Relaxed crystal structures

Pr4As3 (I-43d), relaxed in r2SCAN+rVV10:
{"group": "I-43d", "cell": {"a": 9.063}, "sites": [["Pr", "16c", 0.0666, 0.0666, 0.0666], ["As", "12a", 0.375, 0, 0.25]]}

Ho4Sb3 (I-43d), relaxed in r2SCAN+rVV10:
{"group": "I-43d", "cell": {"a": 9.092}, "sites": [["Ho", "16c", 0.0721, 0.0721, 0.0721], ["Sb", "12a", 0.375, 0, 0.25]]}

Tb4As3 (I-43d), relaxed in r2SCAN+rVV10:
{"group": "I-43d", "cell": {"a": 8.675}, "sites": [["Tb", "16c", 0.067, 0.067, 0.067], ["As", "12a", 0.375, 0, 0.25]]}

Ac4As3 (I-43d), relaxed in r2SCAN+rVV10:
{"group": "I-43d", "cell": {"a": 9.578}, "sites": [["Ac", "16c", 0.0652, 0.0652, 0.0652], ["As", "12a", 0.375, 0, 0.25]]}

Ac4As3 (Pm-3m), relaxed in r2SCAN+rVV10:
{"group": "Pm-3m", "cell": {"a": 6.335}, "sites": [["Ac", "1b", 0.5, 0.5, 0.5], ["Ac", "3d", 0.5, 0, 0], ["As", "3c", 0, 0.5, 0.5]]}

Yb4Bi3 (I-43d), relaxed in PBEsol:
{"group": "I-43d", "cell": {"a": 9.375}, "sites": [["Yb", "16c", 0.0741, 0.0741, 0.0741], ["Bi", "12a", 0.375, 0, 0.25]]}

Lu4Bi3 (I-43d), relaxed in r2SCAN+rVV10:
{"group": "I-43d", "cell": {"a": 9.166}, "sites": [["Lu", "16c", 0.0766, 0.0766, 0.0766], ["Bi", "12a", 0.375, 0, 0.25]]}

La4Sb3 (I4/mmm), relaxed in PBEsol:
{"group": "I4/mmm", "cell": {"a": 4.561, "c": 44.253}, "sites": [["La", "4c", 0, 0.5, 0], ["La", "4e", 0, 0, 0.1411], ["La", "4e", 0, 0, 0.2854], ["La", "4e", 0, 0, 0.4279], ["Sb", "4e", 0, 0, 0.057], ["Sb", "4e", 0, 0, 0.2127], ["Sb", "4e", 0, 0, 0.3581]]}

La4As3 (I4/mmm), relaxed in r2SCAN+rVV10:
{"group": "I4/mmm", "cell": {"a": 4.371, "c": 42.847}, "sites": [["La", "4c", 0, 0.5, 0], ["La", "4e", 0, 0, 0.1439], ["La", "4e", 0, 0, 0.2851], ["La", "4e", 0, 0, 0.4259], ["As", "4e", 0, 0, 0.0572], ["As", "4e", 0, 0, 0.2135], ["As", "4e", 0, 0, 0.3576]]}

La4Bi3 (I4/mmm), relaxed in r2SCAN+rVV10:
{"group": "I4/mmm", "cell": {"a": 4.684, "c": 45.375}, "sites": [["La", "4c", 0, 0.5, 0], ["La", "4e", 0, 0, 0.1409], ["La", "4e", 0, 0, 0.2855], ["La", "4e", 0, 0, 0.4283], ["Bi", "4e", 0, 0, 0.0581], ["Bi", "4e", 0, 0, 0.2128], ["Bi", "4e", 0, 0, 0.3584]]}

Ho4Sb3 (I4/mmm), relaxed in PBEsol:
{"group": "I4/mmm", "cell": {"a": 4.314, "c": 41.118}, "sites": [["Ho", "4c", 0, 0.5, 0], ["Ho", "4e", 0, 0, 0.1385], ["Ho", "4e", 0, 0, 0.2852], ["Ho", "4e", 0, 0, 0.4293], ["Sb", "4e", 0, 0, 0.058], ["Sb", "4e", 0, 0, 0.2119], ["Sb", "4e", 0, 0, 0.3589]]}
